Relaxed structures from a DFT study of an S vacancy near the interface of h-BN on monolayer MoS2

They can include metastable forms and reference structures, such as a clean host or a free molecule. Learned potentials proposed many of the starting structures, and made any amorphous part.

A periodic cell (B126Mo26N126S51, charge +1, net moment 1 μB), relaxed in r2SCAN+rVV10:
329
Lattice="11.4384 0 0 0 19.8119 0 0 0 16.3476" pbc="T T T"
S 10.287 0.613 1.511
S 7.192 1.371 1.511
S 4.093 2.204 1.549
S 9.391 3.652 1.524
S 8.498 6.676 1.543
S 10.735 8.942 1.54
S 7.636 9.717 1.522
S 4.556 10.483 1.515
S 1.481 11.239 1.515
S 9.843 12.01 1.512
S 6.762 12.778 1.505
S 3.679 13.542 1.503
S 0.601 14.306 1.505
S 8.962 15.071 1.502
S 5.88 15.836 1.501
S 2.798 16.606 1.505
S 11.161 17.37 1.506
S 8.081 18.129 1.501
S 4.994 18.903 1.508
S 1.925 19.685 1.525
S 1.09 2.942 1.552
S 6.24 4.427 1.554
S 0.224 5.907 1.562
S 5.382 7.39 1.557
S 2.376 8.127 1.556
Mo 8.518 0.098 3.058
Mo 5.433 0.868 3.066
Mo 2.365 1.651 3.102
Mo 10.721 2.385 3.072
Mo 7.625 3.142 3.072
Mo 4.525 3.928 3.136
Mo 1.515 4.669 3.14
Mo 9.839 5.414 3.086
Mo 6.725 6.168 3.11
Mo 3.666 6.899 3.14
Mo 0.622 7.675 3.113
Mo 8.956 8.455 3.085
Mo 5.869 9.215 3.074
Mo 2.801 9.972 3.072
Mo 11.163 10.741 3.074
Mo 8.077 11.508 3.066
Mo 4.998 12.272 3.059
Mo 1.922 13.032 3.059
Mo 10.28 13.799 3.059
Mo 7.199 14.564 3.055
Mo 4.119 15.328 3.055
Mo 1.039 16.091 3.059
Mo 9.399 16.855 3.055
Mo 6.32 17.622 3.055
Mo 3.239 18.388 3.065
Mo 0.161 19.151 3.066
S 10.274 0.602 4.619
S 7.198 1.357 4.618
S 9.388 3.634 4.628
S 8.512 6.679 4.642
S 10.722 8.97 4.639
S 7.63 9.737 4.627
S 4.558 10.501 4.62
S 1.488 11.258 4.62
S 9.839 12.024 4.618
S 6.758 12.788 4.613
S 3.681 13.547 4.612
S 0.601 14.308 4.612
S 8.959 15.074 4.61
S 5.881 15.837 4.608
S 2.8 16.598 4.613
S 11.155 17.362 4.613
S 8.08 18.126 4.61
S 5.004 18.892 4.614
S 1.919 19.654 4.627
S 4.137 2.136 4.662
S 1.025 2.902 4.665
S 6.299 4.382 4.667
S 3.235 5.163 4.695
S 0.16 5.898 4.673
S 5.412 7.458 4.668
S 2.383 8.208 4.668
N 8.662 0.352 7.921
B 8.934 1.768 7.934
N 10.297 2.24 7.941
N 7.845 2.712 7.945
N 2.943 10.258 7.93
B 3.216 11.674 7.922
B 0.764 12.145 7.94
N 4.578 12.145 7.921
N 2.126 12.617 7.922
B 7.3 13.088 7.941
N 11.113 13.088 7.937
B 4.849 13.561 7.941
N 8.662 13.56 7.932
N 6.211 14.033 7.939
B 11.387 14.504 7.946
B 8.935 14.976 7.93
N 10.297 15.447 7.936
N 7.845 15.919 7.936
B 8.117 17.334 7.943
N 9.48 17.806 7.936
B 9.752 19.22 7.939
B 4.849 0.351 8.009
B 2.398 0.823 8.016
N 6.21 0.824 7.968
N 3.759 1.295 8.012
B 11.386 1.295 7.963
N 1.309 1.767 7.986
B 6.483 2.239 7.963
B 4.032 2.71 7.991
B 1.581 3.182 7.985
N 5.394 3.183 7.976
N 2.943 3.654 7.984
B 10.568 3.655 7.977
N 0.492 4.127 7.985
B 8.118 4.127 7.988
B 5.667 4.598 7.995
N 9.479 4.599 8.002
B 3.215 5.07 7.989
N 7.029 5.07 8.012
B 0.763 5.542 8.009
N 4.578 5.541 7.994
N 2.125 6.013 7.994
B 9.751 6.014 8.044
B 7.301 6.485 8.045
N 11.113 6.486 8.041
B 4.851 6.956 8.004
B 2.398 7.428 7.99
N 6.212 7.428 8.033
N 3.76 7.899 7.978
B 11.385 7.901 8.037
N 1.308 8.372 7.997
B 6.484 8.843 8.021
B 4.033 9.315 7.959
N 7.845 9.314 8.045
B 1.58 9.787 7.965
N 5.395 9.785 7.97
B 10.568 10.258 8.007
N 0.491 10.729 7.964
B 8.117 10.729 8.003
B 5.667 11.201 7.95
N 9.479 11.201 7.991
N 7.029 11.672 7.961
B 9.751 12.616 7.952
B 2.399 14.033 7.954
N 3.76 14.505 7.966
N 1.31 14.976 7.97
B 6.483 15.448 7.957
B 4.032 15.92 8.005
B 1.582 16.391 8.006
N 5.394 16.391 7.997
N 2.943 16.862 8.037
B 10.57 16.862 7.956
N 0.493 17.334 7.996
B 5.665 17.806 8.002
B 3.215 18.277 8.044
N 7.027 18.278 7.962
B 0.765 18.748 8.003
N 4.577 18.749 8.034
N 2.126 19.22 8.037
B 7.3 19.692 7.95
N 11.114 19.692 7.961
N 8.662 6.957 8.07
B 8.934 8.372 8.065
N 10.296 8.844 8.053
B 9.481 11.205 11.249
N 3.217 11.676 11.249
B 7.03 11.676 11.246
N 0.766 12.148 11.245
B 4.579 12.148 11.245
B 2.127 12.62 11.243
N 9.753 12.62 11.24
N 7.302 13.091 11.238
B 11.115 13.092 11.239
N 4.851 13.563 11.237
B 8.664 13.563 11.236
N 2.4 14.035 11.237
B 6.213 14.035 11.235
B 3.761 14.507 11.236
N 11.387 14.507 11.235
B 1.31 14.978 11.235
N 8.936 14.978 11.233
N 6.485 15.45 11.233
B 10.297 15.45 11.234
N 4.034 15.921 11.235
B 7.847 15.922 11.234
N 1.582 16.393 11.236
B 5.396 16.393 11.236
B 2.944 16.865 11.239
N 10.57 16.865 11.236
B 0.493 17.337 11.24
N 8.119 17.337 11.237
N 5.668 17.809 11.241
B 9.48 17.808 11.24
N 3.217 18.28 11.245
B 7.03 18.28 11.242
N 0.765 18.752 11.247
B 4.578 18.752 11.248
N 9.753 19.224 11.248
N 4.851 0.356 11.259
B 8.663 0.355 11.254
N 2.4 0.827 11.265
B 6.213 0.827 11.261
B 3.761 1.299 11.269
N 11.387 1.299 11.265
B 1.31 1.77 11.272
N 8.936 1.77 11.265
N 6.485 2.242 11.272
B 10.298 2.242 11.27
N 4.034 2.714 11.282
B 7.847 2.714 11.273
N 1.583 3.186 11.284
B 5.396 3.186 11.281
B 2.945 3.657 11.288
N 10.57 3.657 11.28
B 0.493 4.129 11.285
N 8.119 4.129 11.28
N 5.668 4.601 11.289
B 9.481 4.601 11.281
N 3.217 5.072 11.295
B 7.03 5.073 11.284
N 0.766 5.544 11.29
B 4.579 5.544 11.291
B 2.127 6.016 11.291
N 9.753 6.016 11.281
N 7.302 6.487 11.281
B 11.115 6.488 11.283
N 4.851 6.959 11.287
B 8.664 6.959 11.277
N 2.4 7.431 11.286
B 6.212 7.431 11.279
B 3.761 7.903 11.281
N 11.387 7.903 11.277
B 1.31 8.375 11.276
N 8.936 8.374 11.269
N 6.485 8.846 11.269
B 10.298 8.846 11.267
N 4.034 9.318 11.269
B 7.847 9.318 11.263
N 1.583 9.79 11.265
B 5.396 9.79 11.262
B 2.944 10.261 11.261
N 10.57 10.261 11.257
B 0.493 10.733 11.255
N 8.119 10.733 11.252
N 5.668 11.205 11.25
B 2.127 19.224 11.252
N 7.302 19.696 11.251
B 11.115 19.695 11.253
N 2.944 16.868 14.436
B 3.216 18.282 14.445
B 4.849 0.356 14.509
B 2.399 0.827 14.521
N 6.211 0.828 14.547
N 3.76 1.3 14.537
B 9.752 6.019 14.516
B 7.303 6.49 14.521
N 11.114 6.49 14.536
N 8.663 6.961 14.481
N 6.213 7.433 14.535
B 11.385 7.906 14.523
B 8.935 8.376 14.469
B 6.485 8.848 14.513
N 10.297 8.848 14.479
N 7.846 9.319 14.473
N 5.396 9.791 14.546
B 10.569 10.263 14.501
N 0.492 10.735 14.542
B 8.118 10.734 14.493
B 5.668 11.207 14.543
N 9.48 11.206 14.497
N 7.029 11.678 14.522
B 0.765 12.151 14.546
B 9.752 12.621 14.524
B 7.301 13.094 14.53
N 11.114 13.094 14.537
B 4.85 13.567 14.532
N 8.663 13.565 14.536
B 2.4 14.038 14.519
N 6.212 14.038 14.528
N 3.761 14.51 14.503
B 11.387 14.509 14.522
N 1.311 14.981 14.498
B 8.936 14.981 14.534
B 6.484 15.453 14.508
N 10.298 15.452 14.527
B 4.033 15.925 14.463
N 7.846 15.924 14.527
B 1.583 16.396 14.465
N 5.395 16.397 14.47
B 10.571 16.867 14.514
N 0.494 17.339 14.479
B 8.118 17.339 14.527
B 5.667 17.811 14.475
N 9.481 17.81 14.537
N 7.028 18.282 14.515
B 0.766 18.753 14.49
N 4.577 18.755 14.458
N 2.127 19.226 14.469
B 7.301 19.697 14.545
N 11.115 19.696 14.539
N 8.663 0.357 14.578
B 11.387 1.299 14.564
N 1.31 1.771 14.566
B 8.936 1.772 14.586
B 6.484 2.243 14.576
N 10.298 2.244 14.59
B 4.033 2.714 14.585
N 7.846 2.716 14.589
B 1.582 3.187 14.594
N 5.395 3.187 14.596
N 2.944 3.659 14.617
B 10.569 3.66 14.576
N 0.492 4.131 14.592
B 8.119 4.131 14.564
B 5.668 4.603 14.593
N 9.481 4.604 14.55
B 3.216 5.074 14.623
N 7.03 5.075 14.562
B 0.764 5.547 14.583
N 4.579 5.546 14.618
N 2.127 6.018 14.619
B 4.852 6.962 14.584
B 2.399 7.434 14.595
N 3.761 7.905 14.595
N 1.309 8.377 14.566
B 4.034 9.32 14.576
B 1.581 9.792 14.564
N 2.944 10.264 14.587
B 3.216 11.679 14.572
N 4.579 12.151 14.565
N 2.127 12.623 14.56
B 9.753 19.225 14.551

A periodic cell (B126Mo26N126S51, charge -1, net moment 1 μB), relaxed in r2SCAN+rVV10:
329
Lattice="11.4384 0 0 0 19.8119 0 0 0 16.3476" pbc="T T T"
S 1.894 0.625 1.52
S 10.259 1.377 1.512
S 7.158 2.139 1.522
S 9.369 4.417 1.541
S 10.695 9.697 1.544
S 7.593 10.454 1.521
S 4.517 11.213 1.51
S 1.443 11.975 1.508
S 9.799 12.754 1.504
S 6.721 13.52 1.495
S 3.639 14.287 1.491
S 0.56 15.052 1.492
S 8.922 15.822 1.489
S 5.843 16.593 1.488
S 2.762 17.36 1.492
S 11.125 18.122 1.494
S 8.045 18.89 1.494
S 4.96 19.67 1.504
S 4.077 2.984 1.569
S 1.063 3.726 1.575
S 6.228 5.192 1.559
S 0.191 6.675 1.568
S 8.479 7.432 1.555
S 5.351 8.117 1.557
S 2.339 8.856 1.557
Mo 4.958 13.016 3.049
Mo 1.88 13.778 3.047
Mo 10.237 14.548 3.046
Mo 7.16 15.313 3.042
Mo 4.08 16.077 3.041
Mo 1.001 16.839 3.043
Mo 9.362 17.605 3.043
Mo 6.282 18.374 3.045
Mo 0.128 0.085 3.058
Mo 8.489 0.85 3.059
Mo 5.403 1.623 3.079
Mo 2.334 2.392 3.098
Mo 10.697 3.142 3.091
Mo 7.603 3.902 3.095
Mo 9.815 6.179 3.111
Mo 6.714 6.927 3.123
Mo 3.63 7.611 3.144
Mo 0.576 8.441 3.122
Mo 8.922 9.214 3.092
Mo 5.828 9.957 3.078
Mo 2.767 10.712 3.073
Mo 11.121 11.496 3.07
Mo 8.035 12.254 3.058
Mo 3.205 19.136 3.055
Mo 4.547 4.703 3.186
Mo 1.453 5.46 3.196
S 1.887 0.582 4.62
S 10.246 1.343 4.62
S 7.168 2.105 4.626
S 9.37 4.391 4.648
S 10.68 9.74 4.647
S 7.589 10.489 4.629
S 4.519 11.244 4.617
S 1.447 12.006 4.615
S 9.794 12.777 4.61
S 6.717 13.537 4.602
S 3.64 14.297 4.598
S 0.559 15.058 4.597
S 8.919 15.825 4.596
S 5.842 16.59 4.594
S 2.762 17.347 4.598
S 11.121 18.107 4.6
S 8.044 18.873 4.6
S 4.966 19.637 4.611
S 4.092 2.867 4.67
S 1.006 3.625 4.679
S 6.307 5.15 4.699
S 3.207 5.905 4.73
S 0.11 6.689 4.708
S 8.487 7.451 4.662
S 5.38 8.202 4.669
S 2.349 8.952 4.666
B 4.861 0.128 7.947
N 8.675 0.129 7.947
B 9.764 12.392 7.944
B 11.399 14.279 7.947
B 8.946 14.751 7.935
N 10.309 15.222 7.92
N 7.856 15.694 7.948
B 10.581 16.638 7.91
N 0.505 17.109 7.926
B 8.129 17.11 7.924
N 9.491 17.582 7.901
N 7.039 18.053 7.936
B 0.777 18.525 7.93
N 2.138 18.996 7.945
B 9.764 18.998 7.922
B 7.313 19.469 7.939
N 11.126 19.47 7.934
B 2.41 0.601 7.955
N 6.224 0.6 7.953
N 3.772 1.072 7.954
B 11.398 1.073 7.981
N 1.321 1.544 7.988
B 8.948 1.545 8
B 6.497 2.016 7.986
N 10.309 2.016 8.03
B 4.045 2.488 7.974
N 7.859 2.487 8.028
B 1.593 2.96 8.019
N 5.407 2.958 7.993
N 2.954 3.431 8.005
B 5.68 4.373 8.013
B 3.227 4.846 8.01
N 4.59 5.316 8.003
N 2.137 5.788 8.036
B 7.313 6.259 8.037
B 4.862 6.731 7.989
B 2.41 7.202 8.002
N 6.224 7.202 7.998
N 3.772 7.675 7.979
B 11.397 7.673 8.029
N 1.32 8.146 8.004
B 8.947 8.145 8.011
B 6.496 8.618 7.981
N 10.308 8.617 8.004
B 4.045 9.09 7.977
N 7.858 9.089 7.982
B 1.594 9.561 7.981
N 5.407 9.563 7.978
N 2.956 10.034 7.987
B 10.581 10.032 7.967
N 0.505 10.505 7.97
B 8.129 10.505 7.966
B 5.678 10.978 7.994
N 9.491 10.977 7.952
B 3.228 11.449 8.006
N 7.04 11.45 7.984
B 0.778 11.92 7.971
N 4.59 11.922 8.024
N 2.139 12.393 8.009
B 7.312 12.865 7.983
N 11.126 12.864 7.95
B 4.861 13.336 8.033
N 8.674 13.336 7.952
B 2.411 13.807 8.014
N 6.223 13.808 8.019
N 3.772 14.279 8.045
N 1.322 14.75 7.983
B 6.495 15.223 7.992
B 4.044 15.694 8.018
B 1.594 16.165 7.967
N 5.405 16.166 8.006
N 2.955 16.637 7.994
B 5.678 17.581 7.965
B 3.227 18.052 7.963
N 4.589 18.524 7.959
B 10.581 3.431 8.072
N 0.504 3.902 8.076
B 8.131 3.902 8.063
N 9.492 4.373 8.1
N 7.042 4.844 8.054
B 0.776 5.317 8.067
B 9.764 5.787 8.084
N 11.125 6.26 8.083
N 8.675 6.731 8.059
N 4.86 0.126 11.247
B 8.673 0.126 11.243
B 2.137 12.39 11.247
N 9.762 12.39 11.244
N 7.312 12.862 11.241
B 11.124 12.862 11.241
N 4.86 13.334 11.238
B 8.673 13.333 11.237
N 2.409 13.805 11.235
B 6.222 13.805 11.235
B 3.771 14.277 11.233
N 11.396 14.277 11.231
B 1.32 14.749 11.23
N 8.946 14.749 11.228
N 6.495 15.221 11.228
B 10.307 15.22 11.227
N 4.043 15.693 11.228
B 7.856 15.692 11.227
N 1.592 16.164 11.227
B 5.405 16.164 11.228
B 2.954 16.636 11.229
N 10.579 16.636 11.226
B 0.503 17.108 11.228
N 8.129 17.108 11.226
N 5.678 17.579 11.229
B 9.49 17.579 11.228
N 3.226 18.051 11.233
B 7.039 18.051 11.231
N 0.775 18.523 11.234
B 4.588 18.523 11.236
B 2.137 18.994 11.239
N 9.762 18.994 11.235
N 7.311 19.466 11.239
B 11.124 19.466 11.24
N 2.409 0.597 11.253
B 6.222 0.598 11.25
B 3.771 1.069 11.258
N 11.397 1.069 11.254
B 1.32 1.541 11.262
N 8.945 1.541 11.256
N 6.494 2.013 11.264
B 10.307 2.013 11.263
N 4.043 2.484 11.275
B 7.856 2.485 11.267
N 1.592 2.956 11.279
B 5.405 2.956 11.277
B 2.954 3.428 11.285
N 10.579 3.428 11.277
B 0.503 3.899 11.284
N 8.128 3.899 11.28
N 5.677 4.371 11.289
B 9.49 4.371 11.283
N 3.226 4.843 11.297
B 7.039 4.843 11.287
N 0.775 5.315 11.295
B 4.588 5.314 11.295
B 2.137 5.786 11.298
N 9.762 5.786 11.289
N 7.311 6.258 11.29
B 11.124 6.258 11.292
N 4.86 6.73 11.296
B 8.673 6.73 11.288
N 2.409 7.202 11.298
B 6.222 7.201 11.29
B 3.771 7.673 11.294
N 11.397 7.673 11.29
B 1.32 8.145 11.29
N 8.945 8.145 11.283
N 6.494 8.617 11.282
B 10.307 8.617 11.281
N 4.043 9.088 11.282
B 7.856 9.088 11.276
N 1.592 9.56 11.278
B 5.405 9.56 11.275
B 2.954 10.032 11.273
N 10.58 10.032 11.269
B 0.503 10.503 11.266
N 8.129 10.503 11.262
N 5.678 10.975 11.26
B 9.49 10.975 11.258
N 3.226 11.447 11.257
B 7.039 11.447 11.254
N 0.775 11.919 11.251
B 4.588 11.918 11.251
B 4.858 13.33 14.441
N 6.219 13.802 14.445
N 3.769 14.273 14.414
B 4.041 15.687 14.433
N 5.402 16.16 14.442
B 4.858 0.121 14.547
N 8.672 0.123 14.524
B 2.407 0.594 14.549
N 6.221 0.593 14.541
B 11.394 1.067 14.515
N 1.317 1.538 14.529
B 8.944 1.538 14.498
B 6.494 2.009 14.54
N 10.306 2.01 14.478
N 7.855 2.481 14.496
B 1.59 2.953 14.541
B 10.578 3.425 14.478
N 0.5 3.897 14.505
B 8.128 3.896 14.494
N 9.489 4.367 14.463
N 7.038 4.838 14.531
B 0.773 5.311 14.546
B 9.761 5.782 14.497
B 7.31 6.253 14.547
N 11.122 6.254 14.519
N 8.671 6.725 14.517
B 8.943 8.139 14.55
B 5.675 10.972 14.53
B 3.225 11.443 14.511
N 7.037 11.444 14.524
B 0.774 11.915 14.528
N 4.586 11.915 14.479
N 2.136 12.386 14.483
B 9.76 12.387 14.543
B 7.308 12.859 14.498
N 11.123 12.858 14.527
N 8.67 13.33 14.518
B 2.408 13.801 14.452
B 11.396 14.273 14.511
N 1.319 14.744 14.469
B 8.943 14.745 14.518
B 6.491 15.216 14.459
N 10.305 15.216 14.528
N 7.853 15.688 14.498
B 1.591 16.159 14.483
N 2.952 16.631 14.458
B 10.578 16.631 14.537
N 0.501 17.102 14.524
B 8.125 17.103 14.524
B 5.674 17.574 14.492
N 9.488 17.575 14.547
B 3.224 18.046 14.503
N 7.036 18.046 14.518
B 0.773 18.519 14.534
N 4.585 18.517 14.511
N 2.135 18.989 14.531
B 9.761 18.991 14.539
B 7.31 19.462 14.532
N 11.123 19.463 14.534
N 3.769 1.065 14.563
B 4.041 2.481 14.579
N 5.404 2.952 14.568
N 2.951 3.424 14.577
B 5.676 4.367 14.577
B 3.224 4.839 14.607
N 4.586 5.31 14.615
N 2.134 5.782 14.606
B 4.859 6.726 14.616
B 2.406 7.198 14.613
N 6.221 7.197 14.588
N 3.769 7.67 14.623
B 11.394 7.668 14.558
N 1.317 8.141 14.586
B 6.493 8.612 14.583
N 10.305 8.612 14.555
B 4.042 9.085 14.595
N 7.854 9.084 14.565
B 1.59 9.556 14.578
N 5.403 9.557 14.579
N 2.952 10.029 14.569
B 10.578 10.027 14.567
N 0.501 10.5 14.56
B 8.126 10.5 14.557
N 9.488 10.972 14.561

A periodic cell (B126Mo26N126S51), relaxed in r2SCAN+rVV10:
329
Lattice="11.4384 0 0 0 19.8119 0 0 0 16.3476" pbc="T T T"
S 1.383 0.593 1.527
S 9.746 1.341 1.51
S 6.647 2.098 1.511
S 8.845 4.379 1.525
S 10.19 9.66 1.549
S 7.089 10.427 1.529
S 4.013 11.195 1.52
S 0.94 11.951 1.52
S 9.298 12.721 1.517
S 6.216 13.492 1.509
S 3.133 14.261 1.506
S 0.059 15.023 1.506
S 8.419 15.79 1.502
S 5.334 16.562 1.501
S 2.255 17.329 1.505
S 10.621 18.092 1.505
S 7.538 18.855 1.5
S 4.449 19.631 1.507
S 3.547 2.931 1.552
S 0.553 3.671 1.557
S 5.694 5.153 1.559
S 11.128 6.631 1.569
S 7.959 7.396 1.55
S 4.842 8.102 1.564
S 1.837 8.841 1.564
Mo 11.057 0.059 3.066
Mo 7.977 0.821 3.058
Mo 4.89 1.593 3.071
Mo 1.822 2.368 3.106
Mo 10.178 3.113 3.077
Mo 7.079 3.863 3.08
Mo 9.301 6.134 3.095
Mo 6.189 6.89 3.119
Mo 0.079 8.398 3.123
Mo 8.412 9.174 3.094
Mo 5.324 9.93 3.086
Mo 2.263 10.687 3.083
Mo 10.619 11.459 3.08
Mo 7.532 12.222 3.071
Mo 4.453 12.99 3.064
Mo 1.376 13.75 3.062
Mo 9.736 14.516 3.061
Mo 6.655 15.285 3.056
Mo 3.574 16.05 3.056
Mo 0.497 16.812 3.058
Mo 8.857 17.577 3.055
Mo 5.774 18.346 3.054
Mo 2.696 19.109 3.065
Mo 3.974 4.659 3.151
Mo 0.986 5.395 3.157
Mo 3.124 7.604 3.157
S 1.375 0.556 4.629
S 9.732 1.323 4.62
S 6.654 2.078 4.621
S 8.844 4.357 4.636
S 10.175 9.692 4.649
S 7.087 10.452 4.637
S 4.015 11.219 4.629
S 0.943 11.976 4.628
S 9.294 12.74 4.623
S 6.213 13.507 4.617
S 3.134 14.27 4.614
S 0.058 15.029 4.613
S 8.417 15.796 4.61
S 5.335 16.563 4.608
S 2.255 17.321 4.613
S 10.616 18.083 4.613
S 7.537 18.85 4.608
S 4.458 19.613 4.616
S 3.591 2.853 4.666
S 0.484 3.619 4.67
S 5.759 5.104 4.673
S 2.696 5.883 4.723
S 11.057 6.624 4.682
S 7.974 7.401 4.654
S 4.876 8.174 4.677
S 1.842 8.927 4.677
N 8.832 0.136 7.946
N 6.381 0.608 7.948
N 1.479 14.759 7.944
B 1.752 16.174 7.936
B 10.737 16.646 7.946
N 0.661 17.117 7.917
B 3.386 18.061 7.947
B 0.934 18.533 7.919
N 2.296 19.005 7.925
B 9.921 19.004 7.941
N 11.283 19.477 7.928
B 5.019 0.136 7.954
B 2.568 0.609 7.956
B 0.117 1.081 7.968
N 3.929 1.08 7.961
N 1.479 1.553 7.989
B 9.105 1.552 7.963
B 6.653 2.023 7.955
N 10.467 2.024 7.991
B 4.201 2.496 7.992
N 8.016 2.495 7.963
B 1.751 2.967 8.043
N 5.563 2.967 7.973
N 3.112 3.439 8.044
B 10.739 3.438 8.04
B 8.288 3.91 7.99
B 5.836 4.382 7.989
N 9.65 4.381 8.034
N 7.198 4.853 7.981
N 4.745 5.325 8.02
B 9.922 5.796 8.045
B 7.471 6.268 7.981
B 5.018 6.74 8
N 8.833 6.739 8.002
N 6.38 7.211 7.966
B 0.117 7.682 8.05
N 3.928 7.683 8.014
N 1.478 8.154 8.046
B 9.105 8.154 7.988
B 6.653 8.627 7.959
N 10.466 8.625 8.005
B 4.202 9.098 7.984
N 8.015 9.098 7.958
B 1.751 9.569 7.997
N 5.564 9.57 7.962
N 3.112 10.041 7.98
B 10.738 10.041 7.979
N 0.662 10.513 7.971
B 8.287 10.514 7.971
B 5.837 10.986 7.981
N 9.649 10.986 7.971
B 3.386 11.457 7.974
N 7.198 11.458 7.991
B 0.934 11.928 7.956
N 4.748 11.929 7.993
N 2.296 12.4 7.96
B 9.921 12.401 7.978
B 7.47 12.873 8.02
N 11.283 12.872 7.957
B 5.02 13.344 8.017
N 8.832 13.345 8.012
B 2.569 13.816 7.966
N 6.381 13.816 8.045
B 0.117 14.288 7.953
N 3.931 14.287 8.002
B 9.104 14.76 8.007
B 6.653 15.231 8.042
N 10.465 15.231 7.968
B 4.203 15.702 7.998
N 8.014 15.703 8.032
N 5.564 16.174 8.029
N 3.114 16.645 7.956
B 8.286 17.117 7.995
B 5.836 17.588 7.996
N 9.648 17.589 7.957
N 7.197 18.06 7.99
N 4.747 18.532 7.964
B 7.47 19.475 7.958
N 0.662 3.91 8.083
B 3.384 4.854 8.06
B 0.934 5.325 8.098
N 2.295 5.796 8.1
N 11.283 6.267 8.086
B 2.567 7.211 8.058
N 5.018 0.135 11.247
B 8.831 0.135 11.245
B 6.38 0.607 11.249
N 5.018 13.343 11.249
B 8.831 13.343 11.249
N 2.567 13.815 11.247
B 6.38 13.815 11.246
N 0.116 14.286 11.244
B 3.929 14.286 11.245
B 1.477 14.758 11.243
N 9.103 14.758 11.242
N 6.652 15.23 11.24
B 10.465 15.23 11.241
N 4.201 15.702 11.239
B 8.014 15.702 11.239
N 1.75 16.173 11.238
B 5.563 16.173 11.238
B 3.112 16.645 11.238
N 10.737 16.645 11.238
B 0.66 17.117 11.238
N 8.286 17.117 11.237
N 5.835 17.589 11.237
B 9.648 17.588 11.238
N 3.384 18.06 11.239
B 7.197 18.06 11.238
N 0.933 18.532 11.241
B 4.746 18.532 11.241
B 2.295 19.003 11.244
N 9.92 19.004 11.241
N 7.469 19.476 11.242
B 11.282 19.475 11.245
N 2.567 0.607 11.253
N 0.116 1.078 11.254
B 3.929 1.078 11.256
B 1.478 1.55 11.261
N 9.103 1.55 11.254
N 6.652 2.022 11.259
B 10.465 2.022 11.261
N 4.201 2.493 11.269
B 8.014 2.494 11.262
N 1.75 2.965 11.274
B 5.563 2.965 11.269
B 3.112 3.437 11.279
N 10.737 3.437 11.273
B 0.66 3.909 11.28
N 8.286 3.909 11.272
N 5.835 4.38 11.279
B 9.648 4.38 11.277
N 3.384 4.852 11.29
B 7.197 4.852 11.278
N 0.933 5.324 11.291
B 4.746 5.324 11.287
B 2.295 5.796 11.293
N 9.92 5.796 11.284
N 7.469 6.267 11.282
B 11.282 6.267 11.289
N 5.018 6.739 11.289
B 8.831 6.739 11.283
N 2.567 7.211 11.295
B 6.38 7.211 11.284
N 0.116 7.683 11.289
B 3.929 7.683 11.29
B 1.478 8.154 11.29
N 9.103 8.154 11.281
N 6.652 8.626 11.279
B 10.465 8.626 11.281
N 4.201 9.098 11.283
B 8.014 9.098 11.276
N 1.75 9.569 11.281
B 5.563 9.569 11.276
B 3.112 10.041 11.276
N 10.737 10.041 11.273
B 0.661 10.513 11.272
N 8.286 10.513 11.267
N 5.835 10.984 11.265
B 9.648 10.984 11.265
N 3.384 11.456 11.264
B 7.197 11.456 11.261
N 0.933 11.928 11.26
B 4.746 11.928 11.259
B 2.295 12.4 11.257
N 9.92 12.399 11.255
N 7.469 12.871 11.251
B 11.282 12.871 11.253
N 6.376 13.814 14.443
B 6.648 15.229 14.434
N 8.009 15.701 14.44
N 5.559 16.171 14.441
B 5.014 0.133 14.538
N 8.827 0.134 14.538
B 2.563 0.606 14.544
N 6.376 0.605 14.545
B 0.112 1.078 14.533
N 3.925 1.078 14.545
B 9.1 1.549 14.537
N 1.474 1.55 14.524
N 10.462 2.021 14.517
B 4.196 2.493 14.541
B 1.746 2.965 14.506
N 3.107 3.437 14.518
B 10.734 3.436 14.5
N 0.657 3.908 14.486
B 8.283 3.908 14.547
N 9.645 4.379 14.513
B 3.38 4.851 14.542
B 0.929 5.323 14.509
N 2.29 5.795 14.548
B 9.917 5.794 14.522
N 11.278 6.266 14.505
B 0.112 7.681 14.532
N 1.473 8.153 14.542
N 7.193 11.457 14.533
N 4.743 11.928 14.525
N 2.291 12.399 14.55
B 9.915 12.4 14.533
B 7.465 12.871 14.483
N 11.278 12.871 14.546
B 5.015 13.342 14.479
N 8.827 13.343 14.485
B 2.564 13.814 14.524
B 0.112 14.286 14.534
N 3.926 14.285 14.481
N 1.474 14.757 14.537
B 9.098 14.758 14.475
N 10.46 15.229 14.51
B 4.198 15.7 14.476
B 1.747 16.172 14.539
N 3.109 16.643 14.517
B 10.732 16.644 14.528
B 8.281 17.115 14.475
B 5.831 17.586 14.476
N 9.643 17.587 14.515
B 3.381 18.058 14.531
N 7.192 18.058 14.482
N 4.742 18.529 14.514
B 9.916 19.002 14.538
B 7.465 19.473 14.524
B 6.648 2.021 14.557
N 8.011 2.492 14.551
N 5.558 2.965 14.561
B 5.831 4.38 14.566
N 7.193 4.851 14.572
N 4.741 5.323 14.561
B 7.466 6.266 14.581
B 5.013 6.738 14.581
N 8.828 6.737 14.56
B 2.562 7.21 14.555
N 6.375 7.21 14.602
N 3.924 7.682 14.574
B 9.1 8.153 14.57
B 6.648 8.625 14.6
N 10.461 8.624 14.554
B 4.197 9.097 14.582
N 8.01 9.097 14.592
B 1.745 9.568 14.562
N 5.559 9.569 14.593
N 3.107 10.04 14.574
B 10.733 10.04 14.564
N 0.656 10.512 14.567
B 8.282 10.513 14.564
B 5.832 10.985 14.551
N 9.644 10.984 14.559
B 3.381 11.456 14.553
B 0.929 11.927 14.56
N 0.656 17.115 14.557
B 0.929 18.531 14.56
N 2.291 19.002 14.559
N 11.278 19.474 14.556
